Relaxed structures: amorphous Si71Al29 oxynitride with 51% N

A learned potential made each cell by melting and quenching, and DFT then relaxed it at 0 K.

A cell of the glass, with its volume free (Al12N30O29Si28), relaxed in r2SCAN+rVV10:
99
Lattice="10.6429 0 0 0 10.6429 0 0 0 10.6429" pbc="T T T"
N 3.109 6.598 0.014
O 6.02 7.234 0.02
N 6.196 4.445 0.136
Si 7.018 5.929 0.115
N 4.352 1.151 0.339
O 9.92 8.015 0.277
O 0.737 4.734 0.447
Si 3.114 2.223 0.458
N 10.61 2.418 0.521
Si 2.878 8.22 0.527
Al 0.529 9.144 0.624
Si 7.646 10.328 0.682
N 4.296 9.015 0.98
N 3.468 3.757 1.089
Al 2.412 5.285 1.168
O 8.154 3.279 1.316
N 8.281 6.074 1.274
Si 5.817 8.322 1.302
Si 5.079 4.051 1.413
Si 8.882 7.691 1.438
N 7.555 8.781 1.393
O 2.171 1.227 1.535
Al 9.961 3.86 1.513
O 10.509 10.455 1.639
Al 3.962 0.008 1.698
Si 0.51 1.347 1.722
N 1.698 8.371 1.785
N 7.76 0.801 1.943
O 5.719 2.673 2.065
Si 7.293 2.317 2.474
O 5.207 5.229 2.471
O 5.629 7.677 2.754
N 2.107 5.85 2.879
Al 9.197 0.263 2.978
Si 1.207 7.325 2.999
N 9.901 7.457 3.029
Al 8.787 5.76 3.121
N 10.348 1.684 3.191
N 4.716 0.31 3.252
N 9.897 4.341 3.272
Si 5.618 6.309 3.599
Al 5.097 2.001 3.943
O 8.583 9.673 3.99
N 6.995 2.637 4.126
N 7.236 6.026 4.094
Si 10.392 3.016 4.269
O 3.823 3.167 4.279
Si 2.796 6.121 4.467
Si 9.532 8.489 4.492
N 1.825 7.559 4.635
N 4.459 6.365 4.829
O 2.65 10.237 4.823
Si 4.303 10.326 4.761
O 1.21 2.915 4.978
O 0.147 9.384 5.074
Si 2.704 3.416 5.417
Si 1.709 9.067 5.405
O 4.893 1.035 5.532
O 9.298 2.827 5.514
Si 7.686 3.08 5.61
O 2.354 5.031 5.619
O 4.862 9.052 5.552
Si 7.67 6.378 5.654
N 8.98 7.46 5.718
Al 4.838 7.488 6.275
O 7.913 4.831 6.355
O 6.572 7.032 6.686
N 6.786 2.509 6.942
N 3.303 2.822 6.931
Al 4.943 1.86 7.034
O 2.06 9.037 7.013
Al 9.299 7.842 7.468
O 8.569 0.715 7.934
Al 8.412 4.984 8.117
N 9.761 6.191 8.051
N 4.552 7.383 8.148
Si 0.627 5.703 8.21
N 10.329 9.175 8.183
O 4.909 0.697 8.318
Si 7.71 2.068 8.305
Si 2.654 3.52 8.306
O 1.766 6.869 8.326
O 7.858 8.683 8.347
N 0.966 4.104 8.421
Si 1.324 8.834 8.433
Al 6.369 7.51 8.531
O 3.534 4.858 8.655
Si 8.927 9.978 8.719
Si 3.464 6.444 9.006
N 8.497 3.473 9.087
O 7.357 6.068 9.104
N 6.765 1.87 9.745
N 2.276 2.528 9.67
Si 5.452 0.782 9.813
Si 0.825 3.36 10.041
N 1.878 9.129 9.972
O 6.321 10.124 10.35
O 8.897 10.415 10.269
Si 7.392 3.267 10.409

A cell of the glass, with its volume free (Al12N32O30Si30), relaxed in r2SCAN+rVV10:
104
Lattice="10.6687 0 0 0 10.6687 0 0 0 10.6687" pbc="T T T"
N 2.009 3.63 0.016
N 4.058 5.406 0.158
O 10.127 8.29 0.156
N 0.191 1.719 0.368
O 7.284 8.297 0.447
Al 5.198 0.737 0.647
N 4.356 7.867 0.578
O 8.22 2.368 0.698
O 1.733 9.179 0.779
O 8.788 10.462 0.818
O 6.346 3.916 0.896
Al 3.414 9.322 0.89
Si 9.393 1.333 1.044
Si 1.089 2.93 1.186
Si 0.49 8.381 1.419
Si 4.376 6.477 1.482
Si 7.04 2.619 1.813
N 8.449 6.123 1.752
Si 7.413 7.509 1.849
Si 7.071 5.121 1.925
N 3.95 0.037 2.091
O 0.077 3.835 2.105
N 6.013 6.43 2.091
N 0.788 6.799 2.09
N 6.305 1.167 2.191
O 2.115 2.18 2.176
Al 10.095 5.614 2.387
O 9.626 1.305 2.664
O 3.409 6.078 2.737
O 7.751 8.842 2.816
N 0.034 9.325 2.832
Al 9.095 10.149 2.858
Si 2.915 1.093 3.025
N 7.406 3.799 2.951
Si 5.175 0.493 3.297
Si 2.027 6.773 3.27
N 2.575 8.367 3.73
Al 10.375 3.044 3.773
O 4.202 1.711 3.881
O 9.605 4.866 3.979
Si 1.246 9.475 4.04
N 1.917 0.427 4.231
Si 8.203 4.109 4.404
O 8.269 10.565 4.446
O 1.426 5.878 4.501
N 5.389 9.899 4.528
Al 7.178 9.063 4.62
O 7.393 7.341 4.691
N 1.222 3.16 4.8
Al 4.12 8.331 4.783
N 8.966 2.664 4.923
Si 8.202 1.259 5.413
Si 1.663 1.669 5.468
N 7.035 4.728 5.462
O 0.624 9.009 5.496
Si 1.436 4.671 5.606
N 4.976 6.911 5.676
N 6.62 1.748 5.801
Si 6.655 6.416 5.779
O 0.405 0.942 6.19
Al 5.737 0.168 6.263
N 3.012 4.831 6.332
O 2.691 7.649 6.377
Si 6.733 3.339 6.466
O 6.937 9.417 6.522
N 2.91 1.966 6.652
Si 3.723 6.384 6.728
O 8.66 0.667 6.865
N 0.268 4.905 6.898
Si 1.406 8.588 6.854
Si 3.668 3.484 7.139
O 5.303 3.572 7.13
N 7.403 6.814 7.297
O 2.209 9.927 7.37
Si 10.095 0.94 7.468
O 7.983 3.747 7.64
N 4.695 0.244 7.757
Si 3.034 0.604 7.761
Si 7.097 8.381 7.823
Si 9.792 3.954 7.871
N 0.347 7.796 7.932
Si 0.264 6.099 8.237
N 10.368 2.426 8.315
O 3.986 6.388 8.305
Al 7.765 5.498 8.514
N 5.711 8.475 8.757
N 10.526 10.642 8.797
N 3.615 3.788 8.854
N 9.542 5.315 8.926
O 8.327 9.021 8.931
Si 5.258 10.049 9.125
N 2.296 1.26 9.214
Al 10.209 8.886 9.184
O 1.545 5.869 9.252
Si 0.587 1.368 9.437
O 6.3 5.464 9.482
Al 4.968 7.002 9.644
Si 3.102 2.544 9.918
Si 2.723 4.983 9.853
N 6.501 0.13 10.071
Al 5.239 4.167 10.154
O 4.081 10.324 10.239
Si 7.689 9.685 10.414
O 4.572 2.321 10.653

A cell of the glass, with its volume free (Al11N29O29Si28), relaxed in r2SCAN+rVV10:
97
Lattice="10.4277 0 0 0 10.4277 0 0 0 10.4277" pbc="T T T"
Al 1.209 6.589 0.031
Al 3.923 0.151 0.105
N 1.889 10.283 0.141
O 7.904 10.286 0.057
N 7.628 4.634 0.291
Al 1.203 1.564 0.425
O 9.825 5.999 0.354
Si 8.203 8.681 0.376
O 4.348 8.824 0.554
O 9.761 8.692 0.867
N 2.111 5.403 1.04
N 9.869 1.528 1.112
N 4.855 3.951 1.139
Si 5.463 2.286 1.237
Al 2.789 3.783 1.153
Si 8.27 0.912 1.257
Si 8.846 5.094 1.336
O 7.073 2.068 1.468
Al 5.344 7.624 1.496
O 1.714 7.755 1.55
Al 0.835 9.319 1.504
N 7.015 8.297 1.569
O 9.893 4.091 2.034
N 1.669 2.404 2.058
O 4.282 1.54 2.177
Si 2.577 6.491 2.216
Si 10.362 2.564 2.386
O 8.277 6.085 2.441
N 4.273 6.507 2.492
Si 4.671 4.808 2.734
N 8.178 0.11 2.82
O 0.994 10.137 3.014
Si 3.062 2.268 3.127
Si 7.163 9.109 3.056
N 3.403 3.884 3.283
O 6.1 4.724 3.438
N 5.7 9.669 3.698
N 9.603 2.318 3.918
O 2.093 6.36 3.899
Si 8.457 6.299 4.016
Si 8.265 1.257 4.127
O 2.867 1.189 4.295
O 10.03 6.605 4.342
N 7.766 7.882 4.266
Si 1.836 10.324 4.373
N 6.815 2.198 4.461
Si 6.66 3.893 4.736
N 2.767 8.95 4.651
N 8.206 4.759 4.811
Al 4.604 8.874 4.846
Al 6.012 0.6 4.95
Si 0.857 5.895 5.001
Si 9.497 3.627 5.085
O 0.562 4.334 5.099
Si 2.82 7.369 5.144
N 7.892 0.125 5.448
O 4.389 7.21 5.456
O 0.905 0.375 5.626
Si 8.284 8.814 5.567
O 5.621 4.119 5.931
O 9.874 8.719 5.882
O 4.922 10.112 6.132
N 1.714 6.697 6.26
O 9.183 2.937 6.467
Si 0.134 9.933 6.751
N 7.524 8.796 7.076
Si 7.854 0.125 7.286
Al 5.251 4.783 7.456
N 9.49 0.456 7.678
O 6.242 6.222 7.727
N 1.228 9.117 7.737
Al 10.019 2.259 7.802
O 1.328 2.713 7.818
Si 1.494 7.411 7.813
Si 5.061 10.026 7.786
N 6.377 0.808 7.899
O 4.103 2.292 7.894
O 3.526 4.644 8.161
Si 6.852 7.656 8.152
O 8.658 5.188 8.339
Si 2.785 3.17 8.386
N 5.441 8.528 8.516
Si 5.528 2.094 8.718
N 3.657 10.301 8.68
N 6.228 3.702 8.777
N 0.407 6.654 8.774
Si 2.241 9.515 9.009
O 8.958 2.73 9.127
Si 7.949 3.957 9.172
Si 9.261 6.405 9.226
N 2.682 7.698 9.169
N 8.045 7.595 9.443
Si 4.335 7.838 9.578
O 2.405 2.831 10.039
N 5.117 1.49 10.247
Al 5.855 4.88 10.338
O 5.156 6.572 10.315

A cell of the glass, with its volume free (Al12N30O29Si28), relaxed in r2SCAN+rVV10:
99
Lattice="10.5429 0 0 0 10.5429 0 0 0 10.5429" pbc="T T T"
Al 6.145 8.799 0.036
O 10.399 5.001 0.075
N 1.31 10.355 0.144
N 5.359 10.376 0.087
Si 8.958 7.932 0.421
Si 8.899 1.962 0.498
O 8.322 6.387 0.528
N 5.293 7.266 0.568
Si 8.965 4.924 0.816
N 10.54 2.182 0.916
O 2.594 8.043 0.907
Al 6.03 1.052 1.278
O 7.803 1.216 1.344
O 6.242 4.261 1.541
Si 3.883 7.268 1.586
Si 1.718 0.2 1.8
O 9.045 8.557 1.909
O 3.116 5.878 2.095
N 2.249 1.779 2.214
Si 0.841 2.669 2.331
O 2.953 9.922 2.439
N 8.719 4.575 2.473
O 0.377 10.436 2.646
N 0.931 4.277 2.808
N 5.367 1.461 2.886
Si 7.041 4.669 2.911
Si 1.944 5.585 3.211
N 4.402 7.95 3.163
Al 3.625 1.593 3.367
O 6.443 6.066 3.44
O 0.777 6.782 3.362
O 6.844 8.668 3.361
Si 8.439 8.859 3.361
N 10.158 2.324 3.597
Si 9.925 4.056 3.662
Si 3.463 9.209 3.798
Si 10.117 0.632 3.869
O 8.703 10.371 3.876
Si 5.871 7.497 3.961
O 6.833 3.559 4.085
Si 5.785 2.336 4.262
O 9.021 7.722 4.367
O 4.152 2.968 4.497
Si 10.25 6.694 4.616
N 3.495 0.277 4.779
N 2.58 5.567 4.828
N 9.791 5.075 4.997
N 2.441 8.618 5.015
N 0.472 0.19 5.234
Si 2.025 10.214 5.546
N 6.142 1.407 5.664
Al 3.538 4.188 5.709
Si 2.156 7.03 5.684
N 5.794 7.585 5.672
N 0.469 7.23 6.058
Al 4.728 0.428 6.231
O 8.795 1.037 6.549
O 4.858 4.358 6.745
Al 9.251 5.076 6.801
N 7.53 5.583 6.822
Al 10.35 0.399 6.882
Si 7.292 1.48 6.888
O 2.397 3.138 6.885
Si 6.943 7.113 6.931
N 3.249 7 6.99
Si 4.671 7.925 6.95
O 4.438 9.506 7.049
O 1.921 0.377 7.139
O 8.097 8.323 7.111
Al 9.877 7.925 7.285
Al 6.333 4.427 7.586
Si 2.627 1.747 7.814
N 9.961 3.709 7.799
O 4.231 1.37 7.89
N 7.31 2.845 7.872
O 9.986 9.588 7.947
O 6.816 0.287 8.056
Al 1.184 3.819 8.195
N 5.748 7.406 8.228
O 9.589 6.458 8.266
Si 2.637 6.705 8.523
Al 8.174 9.643 8.459
N 1.427 5.568 8.637
Si 8.809 2.912 8.687
O 2.113 8.223 8.941
N 1.643 2.194 9.085
Al 5.472 0.921 9.213
N 9.402 1.385 9.422
N 6.088 4.926 9.396
O 3.723 6.098 9.512
Si 0.114 6.177 9.501
Si 5.308 6.394 9.605
N 7.892 8.829 10.032
Si 0.572 1.311 10.067
O 5.76 2.323 10.369
N 8.243 3.542 10.422
N 0.042 7.693 10.376
Si 1.497 8.632 10.399
Si 6.452 3.801 10.533

A cell of the glass, with its volume free (Al12N32O30Si30), relaxed in r2SCAN+rVV10:
104
Lattice="10.7827 0 0 0 10.7827 0 0 0 10.7827" pbc="T T T"
Si 0.377 2.792 0.022
N 9.027 2.312 0.075
Si 8.178 0.758 0.218
Al 4.071 9.434 0.44
O 1.338 6.154 0.545
Al 7.792 6.356 0.603
Si 9.056 9.339 0.732
N 2.415 10.111 0.704
N 4.363 5.11 0.814
Al 3.017 6.378 0.769
Si 2.563 0.974 0.85
N 10.64 8.662 0.927
N 6.504 3.666 0.96
N 8.998 5.088 1.028
N 7.936 8.12 1.037
N 4.296 1.036 1.063
Si 8.228 3.594 1.234
Al 0.019 5.29 1.251
N 0.477 3.516 1.494
O 5.328 9.145 1.571
O 8.432 10.699 1.609
Si 6.572 8.282 2
O 6.316 6.608 2.081
Si 4.905 5.719 2.338
O 2.247 1.66 2.444
Si 0.25 8.033 2.472
N 3.628 6.76 2.553
Al 6.123 3.101 2.755
O 0.118 6.269 2.848
Al 3.93 0.904 2.892
Si 0.843 2.622 2.883
N 7.966 2.937 2.867
O 1.655 8.335 3.204
N 10.446 1.625 3.418
O 9.869 8.694 3.383
O 7.005 8.888 3.496
O 5.348 4.615 3.588
O 5.193 1.831 3.654
Si 9.069 2.28 3.926
O 1.133 3.876 3.921
Si 2.809 7.358 3.872
O 3.647 10.369 3.939
Si 0.718 5.405 4.211
Si 8.532 8.464 4.183
O 8.306 6.855 4.413
O 2.068 6.122 4.63
N 3.725 8.007 5.153
Al 6.449 9.24 5.348
O 10.41 5.564 5.386
Si 3.594 9.679 5.414
Al 4.948 1.416 5.502
Al 5.435 4.503 5.519
N 8.281 9.431 5.52
N 8.776 2.439 5.614
O 3.193 1.651 5.663
Si 7.636 6.573 5.901
N 6.205 7.48 5.899
O 0.466 1.081 5.965
N 5.941 2.802 6.059
N 5.141 10.346 6.131
N 7.126 5.007 6.318
O 0.694 7.758 6.343
N 2.183 9.967 6.348
Si 2.004 0.869 6.432
Si 4.612 7.189 6.42
Si 7.506 3.266 6.519
Si 10.135 2.02 6.63
N 4.282 5.488 6.595
Si 10.466 6.545 6.698
O 0.165 3.405 6.885
N 8.871 7.142 7.018
Si 8.666 8.912 7.106
Si 1.044 9.02 7.323
N 10.174 9.558 7.681
O 0.426 5.744 7.898
N 4.415 8.099 7.875
O 7.283 9.329 7.9
O 2.093 1.183 8.018
Al 5.545 9.54 8.028
Si 0.807 4.198 8.138
Si 3.744 4.92 8.119
N 9.556 1.441 8.151
N 7.92 3.51 8.207
N 2.489 3.77 8.309
Al 6.893 5.026 8.363
N 1.723 8.592 8.843
O 5.127 4.383 8.938
Si 9.929 10.724 8.892
Si 2.743 2.235 9.027
O 3.054 6.118 8.953
Si 3.168 7.74 8.959
Si 9.139 2.809 9.117
O 4.326 1.902 9.296
N 10.645 3.653 9.455
O 4.966 10.204 9.694
O 0.424 0.056 9.837
N 6.798 5.834 9.975
N 8.759 10.26 10.047
Si 5.118 0.968 10.375
O 6.691 1.192 10.527
N 1.918 2.094 10.53
Al 1.116 9.366 10.47
Si 5.672 4.706 10.621
O 3.613 7.836 10.578

A cell of the glass, with its volume free (Al12N30O29Si28), relaxed in r2SCAN+rVV10:
99
Lattice="10.5195 0 0 0 10.5195 0 0 0 10.5195" pbc="T T T"
Si 8.199 3.267 0.004
O 2.315 4.91 0.126
N 8.721 7.133 0.447
Si 3.229 6.219 0.548
Si 4.976 1.917 0.681
O 7.137 4.375 0.679
Si 10.265 1.595 0.782
N 1.153 2.654 0.828
O 4.08 9.233 0.754
Al 9.188 5.508 0.985
N 4.82 5.721 1.027
Si 7.57 8.279 1.01
N 8.689 2.11 1.092
O 3.51 1.194 1.241
Si 1.338 4.317 1.285
O 8.121 9.737 1.431
O 2.303 7.074 1.565
N 0.191 5.431 1.908
Si 3.786 10.19 2.04
O 5.623 2.267 2.148
N 0.022 0.691 2.231
Al 8.506 0.688 2.268
Al 1.917 1.51 2.266
N 6.782 7.588 2.306
O 2.37 4.305 2.531
Si 5.671 6.29 2.451
Si 1.047 6.789 2.619
O 0.169 8.151 2.713
N 5.231 10.281 2.868
Al 0.676 9.744 3.097
N 2.455 10.312 3.121
O 6.45 5.139 3.334
N 4.506 7.163 3.301
Si 5.897 1.212 3.423
Al 5.701 8.598 3.377
N 7.554 1.141 3.771
O 2.656 2.275 3.752
Si 2.512 3.913 4.075
N 1.75 6.549 4.147
N 8.872 4.197 4.411
Si 3.48 6.456 4.377
O 3.782 4.817 4.534
Si 7.285 4.896 4.73
O 4.928 1.597 4.789
Al 8.079 2.519 4.804
Al 3.095 0.817 4.892
O 10.486 10.095 4.854
N 5.808 8.779 5.175
N 1.335 3.964 5.331
N 6.651 3.478 5.53
Si 10.137 3.997 5.509
N 7.538 6.35 5.609
O 9.686 2.223 5.729
Al 1.62 7.035 5.892
N 3.45 7.336 5.86
Si 4.304 8.738 5.893
Si 0.199 0.943 6.017
Si 6.867 7.847 6.014
N 1.736 1.467 6.13
O 8.227 8.788 6.149
Si 9.766 9.17 6.103
Si 5.351 2.585 6.169
O 10.431 7.662 6.221
N 3.479 10.106 6.184
Si 2.133 3.065 6.671
Al 8.983 6.432 6.708
N 3.824 3.16 6.801
N 9.923 4.933 6.934
N 10.101 10.414 7.183
O 1.875 6.093 7.425
O 6.124 7.707 7.472
N 5.728 1.656 7.578
Al 3.017 10.141 7.954
Si 0.633 5.065 8.104
N 1.377 3.526 8.189
O 1.866 8.752 8.161
O 8.357 6.979 8.373
Al 4.268 2.411 8.473
O 7.963 0.204 8.704
Si 1.919 7.255 8.708
O 4.434 9.45 8.678
O 2.876 1.255 8.844
Si 9.569 10.486 8.811
Si 6.757 1.286 8.851
Si 6.668 7.18 8.893
O 7.538 2.694 9.187
O 6.118 5.672 9.181
N 0.397 6.49 9.183
Al 1.427 2.163 9.426
O 9.799 8.976 9.355
Si 9.533 7.417 9.544
O 3.223 6.998 9.624
N 10.507 1.047 9.696
N 4.813 3.244 10.111
N 6.496 8.382 10.102
Si 5.199 9.551 10.066
N 5.753 0.707 10.223
O 9.425 4.304 10.23
Si 5.667 4.709 10.452
